Relaxed structures from a DFT study of MoOF4 adsorbed on Mo(321)

They can include metastable forms and reference structures, such as a clean host or a free molecule. Learned potentials proposed many of the starting structures, and made any amorphous part.

A slab (F4Mo67O), relaxed in rev-vdW-DF2 with the first 30 atoms held:
72
Lattice="9.9571 0 0 -1.9914 11.1768 0 0 0 25" pbc="T T F"
Mo 0 0 6
Mo 7.966 1.863 6
Mo 5.974 3.726 6
Mo 3.983 5.588 6
Mo 1.991 7.451 6
Mo 0 9.314 6
Mo 2.987 0.532 6.841
Mo 0.996 2.395 6.841
Mo 8.961 4.258 6.841
Mo 6.97 6.121 6.841
Mo 4.978 7.983 6.841
Mo 2.987 9.846 6.841
Mo 5.974 1.065 7.683
Mo 3.983 2.927 7.683
Mo 1.991 4.79 7.683
Mo 0 6.653 7.683
Mo 7.966 8.516 7.683
Mo 5.974 10.379 7.683
Mo 8.961 1.597 8.525
Mo 6.97 3.46 8.525
Mo 4.978 5.322 8.525
Mo 2.987 7.185 8.525
Mo 0.996 9.048 8.525
Mo -0.996 10.911 8.525
Mo 3.983 0.266 9.366
Mo 1.991 2.129 9.366
Mo 0 3.992 9.366
Mo 7.966 5.854 9.366
Mo 5.974 7.717 9.366
Mo 3.983 9.58 9.366
Mo 6.987 0.805 10.205
Mo 4.997 2.661 10.211
Mo 2.998 4.522 10.231
Mo 1.015 6.384 10.221
Mo -0.985 8.245 10.197
Mo 6.988 10.12 10.213
Mo 0.047 1.308 11.057
Mo 8.009 3.182 11.067
Mo 6.009 5.046 11.083
Mo 4.023 6.899 11.083
Mo 2.026 8.765 11.07
Mo 0.036 10.612 11.071
Mo 3.014 1.81 11.909
Mo 1.022 3.725 11.929
Mo -0.977 5.592 11.9
Mo 6.995 7.451 11.851
Mo 5.057 9.299 11.875
Mo 3.027 11.167 11.902
Mo -0.022 7.959 12.74
Mo 7.987 9.818 12.747
Mo 7.981 0.536 12.763
Mo 5.997 2.381 12.759
Mo 4.005 4.158 12.754
Mo 1.988 6.056 12.853
Mo 0.96 1.108 13.477
Mo 8.925 2.957 13.456
Mo 6.949 4.847 13.458
Mo 3.05 8.637 13.497
Mo 4.93 6.622 13.556
Mo 0.917 10.37 13.631
Mo 3.957 1.55 14.234
Mo 6.015 9.023 14.191
Mo 3.986 10.942 14.227
Mo 1.951 3.399 14.296
Mo 7.919 7.201 14.304
Mo -0.026 5.319 14.396
O 3.091 6.805 14.541
Mo 1.339 7.815 15.066
F 0.409 9.564 15.604
F 1.165 4.382 15.915
F -1.112 6.341 15.957
F 1.609 7.495 16.92

A slab (F4Mo67O), relaxed in rev-vdW-DF2 with the first 30 atoms held:
72
Lattice="9.9571 0 0 -1.9914 11.1768 0 0 0 25" pbc="T T F"
Mo 0 0 6
Mo 7.966 1.863 6
Mo 5.974 3.726 6
Mo 3.983 5.588 6
Mo 1.991 7.451 6
Mo 0 9.314 6
Mo 2.987 0.532 6.841
Mo 0.996 2.395 6.841
Mo 8.961 4.258 6.841
Mo 6.97 6.121 6.841
Mo 4.978 7.983 6.841
Mo 2.987 9.846 6.841
Mo 5.974 1.065 7.683
Mo 3.983 2.927 7.683
Mo 1.991 4.79 7.683
Mo 0 6.653 7.683
Mo 7.966 8.516 7.683
Mo 5.974 10.379 7.683
Mo 8.961 1.597 8.525
Mo 6.97 3.46 8.525
Mo 4.978 5.322 8.525
Mo 2.987 7.185 8.525
Mo 0.996 9.048 8.525
Mo -0.996 10.911 8.525
Mo 3.983 0.266 9.366
Mo 1.991 2.129 9.366
Mo 0 3.992 9.366
Mo 7.966 5.854 9.366
Mo 5.974 7.717 9.366
Mo 3.983 9.58 9.366
Mo 6.992 0.803 10.207
Mo 5 2.651 10.214
Mo 3 4.518 10.217
Mo 1.018 6.381 10.213
Mo -0.982 8.25 10.195
Mo 6.99 10.12 10.213
Mo 0.063 1.304 11.073
Mo 8.02 3.172 11.07
Mo 6.021 5.034 11.05
Mo 4.008 6.906 11.074
Mo 2.024 8.767 11.066
Mo 0.05 10.611 11.07
Mo 6.972 7.458 11.846
Mo 3.018 1.803 11.929
Mo 1.036 3.723 11.946
Mo -0.97 5.593 11.893
Mo 5.033 9.32 11.883
Mo 3.02 11.138 11.93
Mo 4.043 4.205 12.738
Mo -0.009 7.97 12.731
Mo 7.989 0.552 12.762
Mo 5.999 2.376 12.758
Mo 2.057 6.112 12.832
Mo 7.987 9.841 12.751
Mo 5.034 6.654 13.436
Mo 1.005 1.08 13.489
Mo 8.945 2.947 13.482
Mo 6.951 4.813 13.458
Mo 3.038 8.551 13.55
Mo 0.96 10.306 13.671
Mo 3.959 1.593 14.233
Mo 6.031 9.051 14.204
Mo 4.022 10.941 14.23
Mo 2.065 3.53 14.258
Mo -0.145 5.363 14.276
Mo 7.892 7.264 14.288
O 1.794 5.515 14.951
Mo 1.161 7.498 15.245
F 3.152 7.88 15.535
F 0.636 9.506 15.636
F -0.897 6.756 15.93
F 1.24 7.338 17.143

A slab (F4Mo67O), relaxed in rev-vdW-DF2 with the first 30 atoms held:
72
Lattice="9.9571 0 0 -1.9914 11.1768 0 0 0 25" pbc="T T F"
Mo 0 0 6
Mo 7.966 1.863 6
Mo 5.974 3.726 6
Mo 3.983 5.588 6
Mo 1.991 7.451 6
Mo 0 9.314 6
Mo 2.987 0.532 6.841
Mo 0.996 2.395 6.841
Mo 8.961 4.258 6.841
Mo 6.97 6.121 6.841
Mo 4.978 7.983 6.841
Mo 2.987 9.846 6.841
Mo 5.974 1.065 7.683
Mo 3.983 2.927 7.683
Mo 1.991 4.79 7.683
Mo 0 6.653 7.683
Mo 7.966 8.516 7.683
Mo 5.974 10.379 7.683
Mo 8.961 1.597 8.525
Mo 6.97 3.46 8.525
Mo 4.978 5.322 8.525
Mo 2.987 7.185 8.525
Mo 0.996 9.048 8.525
Mo -0.996 10.911 8.525
Mo 3.983 0.266 9.366
Mo 1.991 2.129 9.366
Mo 0 3.992 9.366
Mo 7.966 5.854 9.366
Mo 5.974 7.717 9.366
Mo 3.983 9.58 9.366
Mo 6.985 0.803 10.215
Mo 4.997 2.665 10.219
Mo 3.009 4.523 10.222
Mo 1.017 6.387 10.231
Mo -0.974 8.238 10.223
Mo 6.979 10.108 10.177
Mo 0.036 1.299 11.056
Mo 8.013 3.174 11.063
Mo 6.014 5.042 11.075
Mo 4.027 6.896 11.072
Mo 2.025 8.772 11.08
Mo 0.041 10.621 11.062
Mo 5.001 9.314 11.844
Mo 3.019 1.82 11.919
Mo 1.029 3.702 11.9
Mo -0.96 5.577 11.918
Mo 6.984 7.453 11.901
Mo 3.036 11.174 11.897
Mo 7.962 0.488 12.732
Mo 7.964 9.816 12.721
Mo 5.97 2.414 12.778
Mo 3.987 4.236 12.772
Mo 2.004 6.105 12.786
Mo 0.023 7.968 12.832
Mo 0.902 1.076 13.535
Mo 8.915 2.98 13.469
Mo 6.934 4.801 13.466
Mo 5.005 6.701 13.472
Mo 3.06 8.533 13.477
Mo 0.998 10.343 13.561
Mo 3.937 1.59 14.222
Mo 1.949 3.446 14.212
Mo 4.04 10.88 14.187
Mo -0.034 5.257 14.308
Mo 8.021 7.202 14.352
Mo 6.082 9.101 14.365
Mo -0.891 9.744 15.3
F 0.325 0.399 15.572
F 0.89 10.894 15.638
O 7.407 8.632 15.741
F -0.928 6.099 15.924
F 0.096 8.549 16.379

A slab (F4Mo67O), relaxed in rev-vdW-DF2 with the first 30 atoms held:
72
Lattice="9.9571 0 0 -1.9914 11.1768 0 0 0 25" pbc="T T F"
Mo 0 0 6
Mo 7.966 1.863 6
Mo 5.974 3.726 6
Mo 3.983 5.588 6
Mo 1.991 7.451 6
Mo 0 9.314 6
Mo 2.987 0.532 6.841
Mo 0.996 2.395 6.841
Mo 8.961 4.258 6.841
Mo 6.97 6.121 6.841
Mo 4.978 7.983 6.841
Mo 2.987 9.846 6.841
Mo 5.974 1.065 7.683
Mo 3.983 2.927 7.683
Mo 1.991 4.79 7.683
Mo 0 6.653 7.683
Mo 7.966 8.516 7.683
Mo 5.974 10.379 7.683
Mo 8.961 1.597 8.525
Mo 6.97 3.46 8.525
Mo 4.978 5.322 8.525
Mo 2.987 7.185 8.525
Mo 0.996 9.048 8.525
Mo -0.996 10.911 8.525
Mo 3.983 0.266 9.366
Mo 1.991 2.129 9.366
Mo 0 3.992 9.366
Mo 7.966 5.854 9.366
Mo 5.974 7.717 9.366
Mo 3.983 9.58 9.366
Mo 6.994 0.802 10.215
Mo 5 2.662 10.208
Mo 3.008 4.514 10.215
Mo 1.007 6.385 10.216
Mo -0.97 8.245 10.208
Mo 6.986 10.11 10.195
Mo 0.054 1.298 11.062
Mo 8.031 3.167 11.072
Mo 6.023 5.03 11.073
Mo 4.028 6.896 11.053
Mo 2.02 8.772 11.081
Mo 0.041 10.63 11.065
Mo 4.998 9.3 11.849
Mo 3.023 1.818 11.935
Mo 1.028 3.672 11.929
Mo -0.953 5.588 11.938
Mo 6.985 7.446 11.88
Mo 3.04 11.175 11.888
Mo 7.982 0.527 12.737
Mo 2.055 6.081 12.736
Mo 7.96 9.838 12.713
Mo 6.002 2.413 12.764
Mo 3.999 4.238 12.756
Mo 0.062 7.999 12.832
Mo 3.054 8.51 13.449
Mo 8.979 2.947 13.483
Mo 6.947 4.776 13.481
Mo 4.958 6.686 13.49
Mo 1.046 10.398 13.578
Mo 0.977 0.992 13.655
Mo 4.036 1.614 14.233
Mo 1.976 3.475 14.233
Mo 0.075 5.401 14.249
Mo 7.815 7.179 14.246
Mo 4.017 10.92 14.189
Mo 5.987 9.078 14.311
O -0.246 7.435 14.919
Mo -0.953 9.417 15.264
F 0.737 0.287 15.648
F 1.069 9.694 15.55
F 6.884 9.662 15.982
F -0.901 9.113 17.147

A slab (F4Mo67O), relaxed in rev-vdW-DF2 with the first 30 atoms held:
72
Lattice="9.9571 0 0 -1.9914 11.1768 0 0 0 25" pbc="T T F"
Mo 0 0 6
Mo 7.966 1.863 6
Mo 5.974 3.726 6
Mo 3.983 5.588 6
Mo 1.991 7.451 6
Mo 0 9.314 6
Mo 2.987 0.532 6.841
Mo 0.996 2.395 6.841
Mo 8.961 4.258 6.841
Mo 6.97 6.121 6.841
Mo 4.978 7.983 6.841
Mo 2.987 9.846 6.841
Mo 5.974 1.065 7.683
Mo 3.983 2.927 7.683
Mo 1.991 4.79 7.683
Mo 0 6.653 7.683
Mo 7.966 8.516 7.683
Mo 5.974 10.379 7.683
Mo 8.961 1.597 8.525
Mo 6.97 3.46 8.525
Mo 4.978 5.322 8.525
Mo 2.987 7.185 8.525
Mo 0.996 9.048 8.525
Mo -0.996 10.911 8.525
Mo 3.983 0.266 9.366
Mo 1.991 2.129 9.366
Mo 0 3.992 9.366
Mo 7.966 5.854 9.366
Mo 5.974 7.717 9.366
Mo 3.983 9.58 9.366
Mo 6.992 0.798 10.223
Mo 5 2.662 10.231
Mo 3.008 4.513 10.223
Mo 1.005 6.382 10.177
Mo -0.981 8.254 10.215
Mo 6.989 10.116 10.219
Mo 0.04 1.316 11.075
Mo 8.01 3.17 11.071
Mo 6.008 5.046 11.08
Mo 4.024 6.895 11.061
Mo 2.027 8.75 11.056
Mo 0.048 10.626 11.063
Mo -0.973 5.588 11.844
Mo 3.023 1.852 11.918
Mo 1.01 3.727 11.902
Mo 7.019 7.449 11.897
Mo 5.011 9.271 11.918
Mo 3.021 11.153 11.9
Mo 1.989 6.09 12.721
Mo -0.004 7.94 12.732
Mo 7.97 0.511 12.772
Mo 5.986 2.379 12.786
Mo 4.006 4.243 12.832
Mo 7.961 9.865 12.778
Mo 0.96 1.077 13.466
Mo 8.989 2.976 13.473
Mo 7.043 4.808 13.476
Mo 2.893 8.527 13.534
Mo 0.95 10.431 13.47
Mo 4.981 6.618 13.561
Mo 8.023 7.154 14.187
Mo 5.927 9.041 14.222
Mo 3.941 10.897 14.212
Mo 3.949 1.533 14.308
Mo 2.048 3.478 14.353
Mo 0.108 5.375 14.365
Mo 3.095 6.017 15.3
F 4.876 7.169 15.638
F 2.318 7.848 15.572
O 1.434 4.908 15.742
F 3.061 2.379 15.924
F 4.082 4.823 16.38
